Relaxed structures from a DFT study of these cases:
- (cyclopentadienyl)tris(dimethylamido)hafnium adsorbed on a full inhibitor layer of 3-hexyne (bound by hexyne → C6H9* + ½ H2; 3.2 per nm²) on bare Ru(0001)
- the reaction HfCp(NMe2)3 → C11H22HfN3* + H* (by C-H scission; HfCp(NMe2)3 = (cyclopentadienyl)tris(dimethylamido)hafnium) at a full inhibitor layer of 3-hexyne (bound by hexyne → C6H9* + ½ H2; 3.2 per nm²) on bare Ru(0001)
- the reaction HfCp(NMe2)3 → Hf(C5H5)(NMe2)2* + NMe2* (HfCp(NMe2)3 = (cyclopentadienyl)tris(dimethylamido)hafnium) at a full inhibitor layer of 3-hexyne (bound by hexyne → C6H9* + ½ H2; 3.2 per nm²) on bare Ru(0001)
- (cyclopentadienyl)tris(dimethylamido)hafnium adsorbed on a full inhibitor layer of 3-hexyne (bound by hexyne → C6H9* + ½ H2; 3.2 per nm²), less one molecule per cell, on bare Ru(0001)
- the reaction HfCp(NMe2)3 → C11H22HfN3* + H* (by C-H scission; HfCp(NMe2)3 = (cyclopentadienyl)tris(dimethylamido)hafnium) at a full inhibitor layer of 3-hexyne (bound by hexyne → C6H9* + ½ H2; 3.2 per nm²), less one molecule per cell, on bare Ru(0001)
- the reaction HfCp(NMe2)3 → Hf(C5H5)(NMe2)2* + NMe2* (HfCp(NMe2)3 = (cyclopentadienyl)tris(dimethylamido)hafnium) at a full inhibitor layer of 3-hexyne (bound by hexyne → C6H9* + ½ H2; 3.2 per nm²), less one molecule per cell, on bare Ru(0001)

They can include metastable forms and reference structures, such as a clean host or a free molecule. Learned potentials proposed many of the starting structures, and made any amorphous part.

A slab (C24H36Ru100), relaxed in r2SCAN+rVV10 with the first 50 atoms held:
160
Lattice="13.485 0 0 -6.7425 11.6784 0 0 0 25" pbc="T T F"
Ru 0 1.557 6
Ru 2.697 1.557 6
Ru 5.394 1.557 6
Ru 8.091 1.557 6
Ru 10.788 1.557 6
Ru -1.349 3.893 6
Ru 1.348 3.893 6
Ru 4.045 3.893 6
Ru 6.742 3.893 6
Ru 9.439 3.893 6
Ru -2.697 6.229 6
Ru 0 6.229 6
Ru 2.697 6.229 6
Ru 5.394 6.229 6
Ru 8.091 6.229 6
Ru -4.046 8.564 6
Ru -1.349 8.564 6
Ru 1.348 8.564 6
Ru 4.045 8.564 6
Ru 6.742 8.564 6
Ru -5.394 10.9 6
Ru -2.697 10.9 6
Ru 0 10.9 6
Ru 2.697 10.9 6
Ru 5.394 10.9 6
Ru 1.348 0.779 8.126
Ru 4.045 0.779 8.126
Ru 6.742 0.779 8.126
Ru 9.439 0.779 8.126
Ru 12.136 0.779 8.126
Ru 0 3.114 8.126
Ru 2.697 3.114 8.126
Ru 5.394 3.114 8.126
Ru 8.091 3.114 8.126
Ru 10.788 3.114 8.126
Ru -1.349 5.45 8.126
Ru 1.348 5.45 8.126
Ru 4.045 5.45 8.126
Ru 6.742 5.45 8.126
Ru 9.439 5.45 8.126
Ru -2.697 7.786 8.126
Ru 0 7.786 8.126
Ru 2.697 7.786 8.126
Ru 5.394 7.786 8.126
Ru 8.091 7.786 8.126
Ru -4.046 10.121 8.126
Ru -1.349 10.121 8.126
Ru 1.348 10.121 8.126
Ru 4.045 10.121 8.126
Ru 6.742 10.121 8.126
Ru 10.788 1.557 10.227
Ru -1.356 3.891 10.241
Ru 1.341 3.896 10.24
Ru 4.043 3.879 10.222
Ru 6.751 3.901 10.236
Ru 9.44 3.904 10.231
Ru 2.708 6.208 10.24
Ru -4.046 8.56 10.215
Ru -1.333 8.576 10.25
Ru 1.355 8.565 10.233
Ru 4.033 8.558 10.237
Ru 6.734 8.569 10.244
Ru -2.705 10.893 10.235
Ru -0.001 10.915 10.246
Ru 5.391 10.893 10.234
Ru -0.015 1.55 10.257
Ru 2.689 1.56 10.256
Ru 5.391 1.559 10.261
Ru 8.097 1.564 10.25
Ru -2.692 6.236 10.257
Ru -0.001 6.243 10.257
Ru 5.382 6.22 10.254
Ru 8.101 6.241 10.262
Ru -5.383 10.89 10.255
Ru 2.696 10.915 10.251
Ru 1.352 0.746 12.295
Ru 6.803 0.772 12.299
Ru 8.061 3.145 12.285
Ru 10.737 3.214 12.347
Ru 1.318 5.449 12.278
Ru -1.312 5.461 12.296
Ru 6.757 5.453 12.289
Ru 2.678 7.716 12.348
Ru 5.423 7.766 12.29
Ru 6.722 10.141 12.284
Ru -1.338 10.181 12.283
Ru 12.135 0.73 12.379
Ru 4.055 0.831 12.365
Ru 9.424 0.817 12.36
Ru 0.006 3.127 12.399
Ru 2.615 3.068 12.365
Ru 5.497 3.067 12.361
Ru 4.053 5.453 12.376
Ru 9.45 5.51 12.373
Ru -2.6 7.752 12.364
Ru -0.013 7.796 12.365
Ru 8.007 7.768 12.359
Ru -4.03 10.145 12.372
Ru 4.078 10.085 12.391
Ru 1.309 10.18 12.366
C -4.04 8.475 13.75
C 12.126 2.199 13.837
C 4.072 3.767 13.75
C 2.666 9.262 13.808
C 10.79 1.731 13.851
C 4.063 2.344 13.89
C -4.041 7.053 13.9
C 1.393 8.646 13.862
C 4.09 4.989 14.506
C -3.971 9.702 14.501
C 3.804 9.72 14.54
C -0.338 2.877 14.565
H 4.849 7.821 14.692
H 1.971 5.207 14.815
H 7.407 9.976 14.848
H 0.469 2.249 14.944
H -2.991 9.905 14.939
H 9.269 0.683 14.974
H 8.648 3.095 15.026
H -1.425 4.699 14.956
H 5.055 5.24 14.95
H 3.698 10.673 15.049
C 10.043 1.443 15.147
H 7.504 5.467 15.13
H -0.13 7.694 15.063
H 3.853 0.68 15.238
H 6.266 1.336 15.249
C 0.703 8.393 15.193
H -0.52 10.18 15.15
C 4.14 1.735 15.278
H 9.978 5.545 15.33
C 9.409 6.476 15.303
C 4.672 8.735 15.281
C -5.125 10.173 15.349
C -0.68 4.056 15.44
C 2.91 5.375 15.355
H 5.638 9.173 15.529
H -5.067 11.25 15.529
H 2.957 6.431 15.623
C 9.37 2.676 15.737
H 0.199 4.665 15.65
H 7.379 7.121 15.739
C 7.983 6.211 15.779
C 0.196 9.689 15.819
H 10.755 1.017 15.865
C 5.539 1.866 15.874
H 3.406 2.243 15.917
H 5.85 2.912 15.922
H 1.419 7.906 15.865
H 10.099 3.453 15.966
H -3.579 7.183 15.98
H 1.018 10.391 15.984
H 4.197 8.421 16.222
H 2.872 4.79 16.285
H -5.143 9.666 16.325
H -1.092 3.726 16.403
H 8.835 2.414 16.653
H 7.981 5.829 16.803
H -0.293 9.491 16.775
H 5.572 1.444 16.882

A slab (C35H59HfN3Ru100), relaxed in r2SCAN+rVV10 with the first 50 atoms held:
198
Lattice="13.485 0 0 -6.7425 11.6784 0 0 0 30" pbc="T T F"
Ru 0 1.557 6
Ru 2.697 1.557 6
Ru 5.394 1.557 6
Ru 8.091 1.557 6
Ru 10.788 1.557 6
Ru -1.349 3.893 6
Ru 1.348 3.893 6
Ru 4.045 3.893 6
Ru 6.742 3.893 6
Ru 9.439 3.893 6
Ru -2.697 6.229 6
Ru 0 6.229 6
Ru 2.697 6.229 6
Ru 5.394 6.229 6
Ru 8.091 6.229 6
Ru -4.046 8.564 6
Ru -1.349 8.564 6
Ru 1.348 8.564 6
Ru 4.045 8.564 6
Ru 6.742 8.564 6
Ru -5.394 10.9 6
Ru -2.697 10.9 6
Ru 0 10.9 6
Ru 2.697 10.9 6
Ru 5.394 10.9 6
Ru 1.348 0.779 8.126
Ru 4.045 0.779 8.126
Ru 6.742 0.779 8.126
Ru 9.439 0.779 8.126
Ru 12.136 0.779 8.126
Ru 0 3.114 8.126
Ru 2.697 3.114 8.126
Ru 5.394 3.114 8.126
Ru 8.091 3.114 8.126
Ru 10.788 3.114 8.126
Ru -1.349 5.45 8.126
Ru 1.348 5.45 8.126
Ru 4.045 5.45 8.126
Ru 6.742 5.45 8.126
Ru 9.439 5.45 8.126
Ru -2.697 7.786 8.126
Ru 0 7.786 8.126
Ru 2.697 7.786 8.126
Ru 5.394 7.786 8.126
Ru 8.091 7.786 8.126
Ru -4.046 10.121 8.126
Ru -1.349 10.121 8.126
Ru 1.348 10.121 8.126
Ru 4.045 10.121 8.126
Ru 6.742 10.121 8.126
Ru -0.004 1.546 10.242
Ru 5.399 1.544 10.248
Ru 10.78 1.547 10.25
Ru 2.679 1.558 10.242
Ru -1.364 3.89 10.24
Ru 1.349 3.901 10.22
Ru 4.049 3.882 10.218
Ru 6.753 3.895 10.241
Ru 9.432 3.903 10.234
Ru -0.005 6.236 10.246
Ru 2.711 6.208 10.235
Ru -4.047 8.564 10.217
Ru -1.338 8.565 10.234
Ru 1.349 8.56 10.236
Ru 4.042 8.558 10.236
Ru 6.733 8.57 10.242
Ru -2.7 10.891 10.235
Ru -0.009 10.921 10.248
Ru 8.091 1.55 10.275
Ru -2.694 6.23 10.253
Ru 5.383 6.226 10.252
Ru 8.103 6.241 10.26
Ru -5.383 10.891 10.253
Ru 2.699 10.929 10.257
Ru 5.387 10.901 10.254
Ru 1.354 0.745 12.294
Ru 2.63 3.083 12.339
Ru 5.46 3.09 12.33
Ru 0.034 3.162 12.347
Ru 8.072 3.181 12.309
Ru 10.745 3.171 12.34
Ru -1.32 5.474 12.291
Ru 1.332 5.454 12.262
Ru 6.755 5.465 12.281
Ru 2.684 7.713 12.335
Ru -2.6 7.759 12.349
Ru 0.007 7.79 12.348
Ru 5.435 7.775 12.291
Ru 8.02 7.759 12.349
Ru -1.354 10.142 12.285
Ru 1.316 10.088 12.316
Ru 6.723 10.137 12.288
Ru 12.175 0.731 12.374
Ru 4.026 0.844 12.375
Ru 4.061 5.461 12.375
Ru 9.443 5.513 12.369
Ru -4.057 10.143 12.381
Ru 4.083 10.08 12.393
Ru 6.819 0.777 12.457
Ru 9.454 0.839 12.499
H -1.387 11.656 13.341
C -1.33 2.432 13.749
C 4.084 3.817 13.739
C -4.006 8.456 13.756
C 2.639 9.237 13.785
C 10.989 1.649 13.946
C 4.033 2.393 13.877
C -4.05 7.037 13.901
C 1.384 8.581 13.897
H 8.665 0.474 14.177
C 7.52 0.563 14.499
H 8.53 2.925 14.534
C -0.35 3.18 14.477
C 4.188 5.02 14.514
C -4.051 9.68 14.509
C 3.735 9.762 14.533
H -1.513 5.002 14.646
H 6.787 3.285 14.696
H 4.868 7.938 14.83
H 0.554 11.224 14.841
H 5.188 5.227 14.901
H 7.319 9.665 14.862
H -3.102 10 14.936
H 0.417 2.603 14.98
H 2.111 5.214 15.012
H -1.103 7.515 14.966
H 3.571 10.743 14.966
H -1.058 9.26 15.11
C 7.651 2.843 15.217
C -0.764 4.427 15.214
H 7.346 5.716 15.191
H 4.415 0.813 15.272
C 4.062 1.844 15.282
H 9.801 5.458 15.325
C 9.367 6.463 15.304
C 0.88 8.319 15.309
H 1.978 1.328 15.38
C 10.736 1.423 15.437
H 0.083 5.088 15.41
C 3.089 5.464 15.435
C 4.584 8.847 15.378
C -5.251 10.001 15.361
H 5.609 11.659 15.405
C -0.626 8.337 15.505
H -5.344 11.074 15.533
H 9.811 0.881 15.609
N 7.405 1.461 15.577
H 3.13 6.542 15.587
H 1.266 7.345 15.622
H 5.496 9.347 15.703
C 7.929 6.403 15.811
H 7.446 7.379 15.756
H 4.792 2.426 15.853
H 10.586 2.408 15.899
C 2.7 1.916 15.953
H 2.334 2.942 15.994
H -3.512 7.094 15.969
H 1.354 9.061 15.964
C 11.917 0.703 16.101
H 7.886 3.457 16.09
H -1.228 4.184 16.182
H 4.044 8.53 16.282
H -5.199 9.507 16.342
H -0.777 1.401 16.378
H 3.171 4.986 16.422
H -1.487 10.789 16.526
H -0.882 8.251 16.567
H 7.898 6.056 16.847
H 2.713 10.839 16.789
H 11.612 0.166 17.001
H 2.747 1.521 16.97
H -3.115 11.105 17.119
C -2.062 11.027 17.427
H 6.253 4.607 17.496
Hf 7.102 1.093 17.663
H 5.229 3.174 17.679
C 2.25 11.126 17.721
H 0.61 9.631 17.922
N 5.158 0.568 18.035
H -1.984 10.161 18.108
C 6.01 3.768 18.163
C 1.149 10.476 18.324
H 10.186 1.212 18.376
N 7.184 2.954 18.46
C 9.378 0.521 18.561
H 8.452 4.629 18.618
H 3.369 1.037 19.057
H 5.58 4.187 19.084
C 8.163 3.731 19.185
C 4.439 0.87 19.251
H 9.068 3.156 19.369
C 0.855 11.139 19.537
C 8.514 0.522 19.683
H 4.837 1.768 19.727
H 4.502 0.045 19.982
H 7.769 4.078 20.152
H 0.05 10.894 20.213
H 8.535 1.225 20.502

A slab (C35H59HfN3Ru100), relaxed in r2SCAN+rVV10 with the first 50 atoms held:
198
Lattice="13.485 0 0 -6.7425 11.6784 0 0 0 30" pbc="T T F"
Ru 0 1.557 6
Ru 2.697 1.557 6
Ru 5.394 1.557 6
Ru 8.091 1.557 6
Ru 10.788 1.557 6
Ru -1.349 3.893 6
Ru 1.348 3.893 6
Ru 4.045 3.893 6
Ru 6.742 3.893 6
Ru 9.439 3.893 6
Ru -2.697 6.229 6
Ru 0 6.229 6
Ru 2.697 6.229 6
Ru 5.394 6.229 6
Ru 8.091 6.229 6
Ru -4.046 8.564 6
Ru -1.349 8.564 6
Ru 1.348 8.564 6
Ru 4.045 8.564 6
Ru 6.742 8.564 6
Ru -5.394 10.9 6
Ru -2.697 10.9 6
Ru 0 10.9 6
Ru 2.697 10.9 6
Ru 5.394 10.9 6
Ru 1.348 0.779 8.126
Ru 4.045 0.779 8.126
Ru 6.742 0.779 8.126
Ru 9.439 0.779 8.126
Ru 12.136 0.779 8.126
Ru 0 3.114 8.126
Ru 2.697 3.114 8.126
Ru 5.394 3.114 8.126
Ru 8.091 3.114 8.126
Ru 10.788 3.114 8.126
Ru -1.349 5.45 8.126
Ru 1.348 5.45 8.126
Ru 4.045 5.45 8.126
Ru 6.742 5.45 8.126
Ru 9.439 5.45 8.126
Ru -2.697 7.786 8.126
Ru 0 7.786 8.126
Ru 2.697 7.786 8.126
Ru 5.394 7.786 8.126
Ru 8.091 7.786 8.126
Ru -4.046 10.121 8.126
Ru -1.349 10.121 8.126
Ru 1.348 10.121 8.126
Ru 4.045 10.121 8.126
Ru 6.742 10.121 8.126
Ru 2.702 1.545 10.249
Ru -0.011 1.551 10.248
Ru 10.788 1.553 10.231
Ru -1.36 3.886 10.245
Ru 1.331 3.898 10.216
Ru 4.053 3.879 10.221
Ru 9.439 3.903 10.24
Ru 2.707 6.211 10.226
Ru 5.387 6.216 10.246
Ru -4.045 8.567 10.216
Ru -1.33 8.573 10.24
Ru 1.354 8.563 10.227
Ru 4.033 8.559 10.239
Ru 6.738 8.569 10.243
Ru -2.701 10.899 10.236
Ru -0.001 10.914 10.242
Ru 5.391 10.892 10.244
Ru 5.372 1.576 10.277
Ru 8.104 1.565 10.251
Ru 6.741 3.888 10.256
Ru -2.695 6.238 10.26
Ru -0.002 6.243 10.255
Ru 8.104 6.237 10.261
Ru -5.382 10.885 10.259
Ru 2.696 10.912 10.259
Ru 1.344 0.739 12.288
Ru 6.784 0.729 12.272
Ru 2.659 3.062 12.29
Ru 8.066 3.136 12.342
Ru 1.334 5.446 12.264
Ru 4.021 5.444 12.349
Ru -1.313 5.472 12.294
Ru 6.733 5.494 12.274
Ru 2.69 7.703 12.338
Ru 5.424 7.767 12.284
Ru 6.714 10.133 12.288
Ru -1.341 10.174 12.28
Ru 12.162 0.717 12.386
Ru 4.042 0.823 12.421
Ru 9.456 0.816 12.366
Ru 0.014 3.152 12.379
Ru 10.735 3.187 12.35
Ru 9.475 5.518 12.362
Ru -2.591 7.763 12.36
Ru -0.011 7.792 12.356
Ru 8.013 7.751 12.358
Ru 4.073 10.084 12.408
Ru -4.051 10.155 12.386
Ru 1.301 10.18 12.376
Ru 5.509 3.09 12.531
C -4.031 8.47 13.741
C 12.153 2.299 13.777
C 1.369 8.591 13.85
C 2.635 9.241 13.773
C 10.882 1.676 13.867
C 4.026 3.544 13.885
C -3.99 7.05 13.897
C 3.532 2.222 14.016
N 6.96 3.176 14.204
C 3.843 4.878 14.439
C -0.373 3.044 14.531
H 1.684 4.991 14.526
H 7.03 5.303 14.47
C -4.119 9.687 14.508
H 6.879 1.085 14.605
C 3.735 9.695 14.558
H 4.852 7.842 14.739
H -1.591 4.806 14.761
H 7.245 9.568 14.803
H 2.036 0.999 14.889
H 4.719 5.319 14.91
H -1.12 9.314 14.919
H 0.415 2.466 15.006
C 7.082 4.357 15.038
H -3.194 10.003 14.985
C 6.927 2.072 15.095
C 2.562 5.236 15.15
H 3.579 10.636 15.073
H 9.514 0.713 15.208
C 2.848 1.648 15.24
C 0.782 8.349 15.234
C 10.374 1.386 15.269
C -0.862 4.221 15.337
H 9.741 5.411 15.266
C 9.601 6.495 15.308
H 0.337 7.351 15.279
C -5.352 9.913 15.345
H 2.535 6.304 15.366
C 4.551 8.705 15.352
H 4.402 0.178 15.549
H -1.822 7.067 15.507
H 0.145 10.4 15.475
H 12.06 0.079 15.626
H 8.053 4.354 15.552
H -0.053 4.888 15.636
C -0.263 9.394 15.596
H -5.504 10.966 15.592
H 7.889 2.027 15.709
H 9.999 2.336 15.684
H 6.031 2.123 15.779
H 2.382 2.453 15.823
H 6.28 4.398 15.8
H 8.643 6.676 15.813
H 5.454 9.167 15.753
H 1.595 8.374 15.972
H 2.41 4.69 16.094
C -2.739 7.119 16.097
C 3.75 0.819 16.15
C 11.454 0.799 16.182
H 3.976 8.306 16.202
H -1.372 3.888 16.255
H -2.935 8.168 16.319
H -5.304 9.351 16.292
H 12.127 1.576 16.548
H 4.388 3.669 16.616
H -0.609 9.256 16.624
H 3.161 0.187 16.821
H 4.377 1.457 16.778
H 1.718 11.324 16.81
H 11.019 0.281 17.041
H -2.567 6.592 17.039
H -0.899 11.395 17.396
C 8.019 0.099 17.686
Hf 7.242 2.552 17.714
C 4.373 3.929 17.674
H 4.185 5.009 17.742
H 8.964 5.979 17.924
C 6.636 0.13 17.998
H 10.677 4.481 17.956
H 10.434 2.747 18.082
H 3.52 3.412 18.138
N 8.67 3.908 18.191
H 7.288 5.509 18.228
N 5.623 3.59 18.323
C 10.085 3.706 18.457
C 8.323 5.296 18.489
C 8.713 0.75 18.724
H 9.779 0.885 18.79
C 6.479 0.786 19.241
H 10.307 3.769 19.533
H 8.47 5.517 19.557
H 5.543 0.968 19.747
C 7.764 1.19 19.684
C 5.578 3.953 19.73
H 5.388 5.028 19.846
H 6.526 3.737 20.229
H 4.779 3.416 20.262
H 7.992 1.71 20.602

A slab (C35H59HfN3Ru100), relaxed in r2SCAN+rVV10 with the first 50 atoms held:
198
Lattice="13.485 0 0 -6.7425 11.6784 0 0 0 30" pbc="T T F"
Ru 0 1.557 6
Ru 2.697 1.557 6
Ru 5.394 1.557 6
Ru 8.091 1.557 6
Ru 10.788 1.557 6
Ru -1.349 3.893 6
Ru 1.348 3.893 6
Ru 4.045 3.893 6
Ru 6.742 3.893 6
Ru 9.439 3.893 6
Ru -2.697 6.229 6
Ru 0 6.229 6
Ru 2.697 6.229 6
Ru 5.394 6.229 6
Ru 8.091 6.229 6
Ru -4.046 8.564 6
Ru -1.349 8.564 6
Ru 1.348 8.564 6
Ru 4.045 8.564 6
Ru 6.742 8.564 6
Ru -5.394 10.9 6
Ru -2.697 10.9 6
Ru 0 10.9 6
Ru 2.697 10.9 6
Ru 5.394 10.9 6
Ru 1.348 0.779 8.126
Ru 4.045 0.779 8.126
Ru 6.742 0.779 8.126
Ru 9.439 0.779 8.126
Ru 12.136 0.779 8.126
Ru 0 3.114 8.126
Ru 2.697 3.114 8.126
Ru 5.394 3.114 8.126
Ru 8.091 3.114 8.126
Ru 10.788 3.114 8.126
Ru -1.349 5.45 8.126
Ru 1.348 5.45 8.126
Ru 4.045 5.45 8.126
Ru 6.742 5.45 8.126
Ru 9.439 5.45 8.126
Ru -2.697 7.786 8.126
Ru 0 7.786 8.126
Ru 2.697 7.786 8.126
Ru 5.394 7.786 8.126
Ru 8.091 7.786 8.126
Ru -4.046 10.121 8.126
Ru -1.349 10.121 8.126
Ru 1.348 10.121 8.126
Ru 4.045 10.121 8.126
Ru 6.742 10.121 8.126
Ru -0.012 1.552 10.247
Ru 2.689 1.559 10.241
Ru 8.101 1.567 10.249
Ru 10.789 1.554 10.228
Ru -1.36 3.886 10.247
Ru 1.333 3.9 10.218
Ru 4.047 3.871 10.224
Ru 6.736 3.879 10.246
Ru 2.709 6.21 10.232
Ru 5.383 6.214 10.249
Ru -4.046 8.564 10.215
Ru -1.329 8.574 10.242
Ru 1.355 8.56 10.229
Ru 4.033 8.558 10.238
Ru 6.74 8.567 10.244
Ru -2.703 10.894 10.242
Ru 0.003 10.913 10.24
Ru 5.394 10.889 10.239
Ru 5.379 1.581 10.272
Ru 9.441 3.903 10.251
Ru -2.695 6.239 10.26
Ru -0.003 6.245 10.254
Ru 8.102 6.235 10.264
Ru -5.384 10.889 10.254
Ru 2.698 10.912 10.255
Ru 1.35 0.747 12.283
Ru 6.8 0.719 12.275
Ru 4.048 0.81 12.341
Ru 2.642 3.077 12.331
Ru 8.062 3.125 12.339
Ru 1.322 5.445 12.264
Ru -1.314 5.468 12.296
Ru 6.73 5.49 12.27
Ru 2.682 7.709 12.339
Ru 5.429 7.768 12.284
Ru 6.72 10.136 12.286
Ru -1.337 10.171 12.277
Ru 12.155 0.714 12.376
Ru 9.452 0.815 12.356
Ru 0.022 3.139 12.388
Ru 10.741 3.192 12.359
Ru 4.035 5.454 12.364
Ru 9.475 5.523 12.366
Ru -2.594 7.763 12.363
Ru -0.008 7.794 12.368
Ru 8.018 7.755 12.368
Ru 4.078 10.086 12.402
Ru -4.045 10.157 12.373
Ru 1.306 10.179 12.372
Ru 5.507 3.069 12.598
C 12.17 2.252 13.792
C 3.978 3.782 13.842
C -4.021 8.492 13.752
C 2.649 9.243 13.774
C 10.877 1.674 13.861
C 3.812 2.369 13.934
C -3.991 7.074 13.913
C 1.369 8.624 13.864
N 6.98 3.171 14.2
C -0.315 2.944 14.545
C 3.892 5.068 14.489
H 7.066 5.302 14.491
C -4.062 9.728 14.5
C 3.746 9.724 14.55
H 6.866 1.088 14.659
H 1.756 5.216 14.688
H 4.847 7.869 14.774
H 7.303 9.705 14.833
H -1.497 4.707 14.894
H 4.81 5.441 14.933
H 2.748 0.848 14.952
H 0.466 2.315 14.972
C 7.073 4.337 15.032
H -3.117 10.031 14.952
C 6.919 2.086 15.129
H -0.848 9.817 15.074
H 3.571 10.665 15.055
H 9.446 0.718 15.155
C 10.294 1.407 15.236
C 3.525 1.578 15.198
C 2.665 5.525 15.222
H 9.753 5.429 15.268
C 9.619 6.514 15.322
H 2.657 6.611 15.285
H 0.167 7.521 15.277
C 0.793 8.416 15.259
C -0.734 4.109 15.406
C 4.584 8.763 15.357
C -5.271 10.02 15.354
H 4.396 0.961 15.455
H -1.799 7.074 15.469
H 9.877 2.366 15.571
H 8.012 4.329 15.618
H -5.374 11.086 15.575
H 6.189 4.373 15.721
H 0.099 4.769 15.651
H 5.51 9.231 15.693
C -0.001 9.623 15.741
H 0.633 10.516 15.73
H 11.933 0.106 15.792
H 7.822 2.07 15.79
H 6.001 2.183 15.764
H 8.675 6.696 15.857
H 1.62 8.241 15.958
H 2.184 2.983 16.138
C -2.698 7.13 16.085
C 11.315 0.883 16.248
H 2.596 5.122 16.244
H -2.881 8.182 16.31
H 4.04 8.424 16.253
H -5.23 9.48 16.314
C 3.072 2.405 16.394
H -1.165 3.766 16.359
H 11.985 1.675 16.583
H 3.841 3.114 16.717
H -0.374 9.46 16.757
H 4.792 6.142 17.014
H -2.506 6.603 17.024
H 5.877 0.247 17.097
H 10.824 0.454 17.128
H 6.556 6.012 17.122
H 2.82 1.753 17.235
H 10.468 4.418 17.42
H 9.765 2.811 17.556
Hf 6.911 3.281 17.74
C 5.625 5.914 17.688
H 8.46 0.515 17.76
C 6.256 0.805 17.94
C 9.835 3.784 18.051
N 8.524 4.377 18.249
C 7.624 0.948 18.292
N 5.473 4.58 18.28
H 3.391 4.789 18.506
H 9.176 6.364 18.53
H 5.647 6.681 18.472
C 5.488 1.512 18.88
H 4.414 1.602 18.867
H 10.356 3.63 19.009
C 4.283 4.567 19.106
C 8.619 5.577 19.056
H 7.632 5.961 19.303
C 7.694 1.729 19.469
H 4.136 3.601 19.581
C 6.374 2.102 19.82
H 4.349 5.333 19.89
H 8.595 2.016 19.99
H 9.149 5.372 19.997
H 6.094 2.713 20.666

A slab (C24H36Ru100), relaxed in r2SCAN+rVV10 with the first 50 atoms held:
160
Lattice="13.485 0 0 -6.7425 11.6784 0 0 0 25" pbc="T T F"
Ru 0 1.557 6
Ru 2.697 1.557 6
Ru 5.394 1.557 6
Ru 8.091 1.557 6
Ru 10.788 1.557 6
Ru -1.349 3.893 6
Ru 1.348 3.893 6
Ru 4.045 3.893 6
Ru 6.742 3.893 6
Ru 9.439 3.893 6
Ru -2.697 6.229 6
Ru 0 6.229 6
Ru 2.697 6.229 6
Ru 5.394 6.229 6
Ru 8.091 6.229 6
Ru -4.046 8.564 6
Ru -1.349 8.564 6
Ru 1.348 8.564 6
Ru 4.045 8.564 6
Ru 6.742 8.564 6
Ru -5.394 10.9 6
Ru -2.697 10.9 6
Ru 0 10.9 6
Ru 2.697 10.9 6
Ru 5.394 10.9 6
Ru 1.348 0.779 8.126
Ru 4.045 0.779 8.126
Ru 6.742 0.779 8.126
Ru 9.439 0.779 8.126
Ru 12.136 0.779 8.126
Ru 0 3.114 8.126
Ru 2.697 3.114 8.126
Ru 5.394 3.114 8.126
Ru 8.091 3.114 8.126
Ru 10.788 3.114 8.126
Ru -1.349 5.45 8.126
Ru 1.348 5.45 8.126
Ru 4.045 5.45 8.126
Ru 6.742 5.45 8.126
Ru 9.439 5.45 8.126
Ru -2.697 7.786 8.126
Ru 0 7.786 8.126
Ru 2.697 7.786 8.126
Ru 5.394 7.786 8.126
Ru 8.091 7.786 8.126
Ru -4.046 10.121 8.126
Ru -1.349 10.121 8.126
Ru 1.348 10.121 8.126
Ru 4.045 10.121 8.126
Ru 6.742 10.121 8.126
Ru 10.788 1.556 10.23
Ru -1.355 3.891 10.241
Ru 1.345 3.895 10.245
Ru 4.043 3.878 10.224
Ru 6.751 3.9 10.23
Ru 9.436 3.906 10.23
Ru 2.71 6.206 10.239
Ru -4.046 8.559 10.217
Ru -1.335 8.575 10.249
Ru 1.353 8.564 10.231
Ru 4.034 8.559 10.239
Ru 6.734 8.568 10.244
Ru -2.706 10.893 10.238
Ru -0.002 10.915 10.244
Ru 5.391 10.895 10.24
Ru -0.012 1.548 10.254
Ru 2.69 1.559 10.256
Ru 5.394 1.563 10.262
Ru 8.098 1.564 10.251
Ru -2.693 6.238 10.261
Ru -0.001 6.241 10.256
Ru 5.383 6.221 10.251
Ru 8.1 6.241 10.265
Ru -5.384 10.891 10.255
Ru 2.696 10.916 10.254
Ru 1.355 0.749 12.297
Ru 6.808 0.774 12.296
Ru 8.054 3.144 12.287
Ru 10.732 3.195 12.337
Ru 6.753 5.447 12.288
Ru -1.315 5.466 12.296
Ru 1.323 5.451 12.276
Ru 2.676 7.717 12.342
Ru 5.425 7.764 12.292
Ru 6.72 10.139 12.285
Ru -1.339 10.176 12.281
Ru 12.14 0.728 12.387
Ru 4.059 0.824 12.357
Ru 9.43 0.822 12.37
Ru 0.007 3.134 12.388
Ru 2.615 3.065 12.376
Ru 5.48 3.072 12.363
Ru 4.057 5.449 12.373
Ru 9.444 5.503 12.377
Ru -2.6 7.758 12.371
Ru -0.012 7.792 12.363
Ru 8.008 7.762 12.362
Ru -4.038 10.143 12.369
Ru 4.074 10.091 12.395
Ru 1.304 10.178 12.36
C 12.119 2.253 13.816
C 4.024 3.765 13.791
C -4.032 8.477 13.766
C 2.653 9.244 13.792
C 10.811 1.72 13.871
C 4.11 2.354 13.899
C -4.06 7.06 13.903
C 1.372 8.641 13.863
C -0.381 2.986 14.543
C 4.048 5.013 14.506
C -4.003 9.721 14.493
C 3.759 9.737 14.543
H 1.92 5.23 14.742
H 4.883 7.89 14.73
H -1.542 4.784 14.78
H 7.367 9.958 14.823
H -3.035 9.957 14.936
H 0.416 2.392 14.988
H 5.003 5.252 14.977
H -0.819 9.898 15.02
H 3.59 10.683 15.045
H 4.08 0.55 15.06
H 9.31 0.775 15.101
C 10.14 1.483 15.216
C 4.243 1.621 15.223
H 9.505 5.34 15.192
H 0.051 7.547 15.17
C 0.73 8.403 15.222
C -0.797 4.198 15.336
C 2.844 5.49 15.274
C 9.408 6.427 15.284
C 4.643 8.791 15.314
C -5.172 10.166 15.335
H 2.868 6.573 15.387
H 5.29 1.72 15.537
H 9.665 2.429 15.503
H -5.129 11.242 15.524
H 0.049 4.85 15.557
H 5.58 9.269 15.598
H 8.415 6.608 15.713
H -2.009 6.876 15.725
C -0.021 9.631 15.723
H 0.644 10.495 15.797
H 11.739 0.202 15.947
H 1.518 8.14 15.938
H 2.276 2.157 15.957
C -2.988 6.974 16.2
H 4.15 8.453 16.237
C 11.103 1.015 16.307
C 3.308 2.123 16.316
H -1.259 3.919 16.293
H 2.784 5.045 16.276
H -5.194 9.649 16.306
H -3.146 8.032 16.415
H 11.763 1.823 16.622
H 3.585 3.126 16.639
H -0.466 9.439 16.702
H -2.968 6.429 17.146
H 10.553 0.663 17.182
H 3.345 1.462 17.185
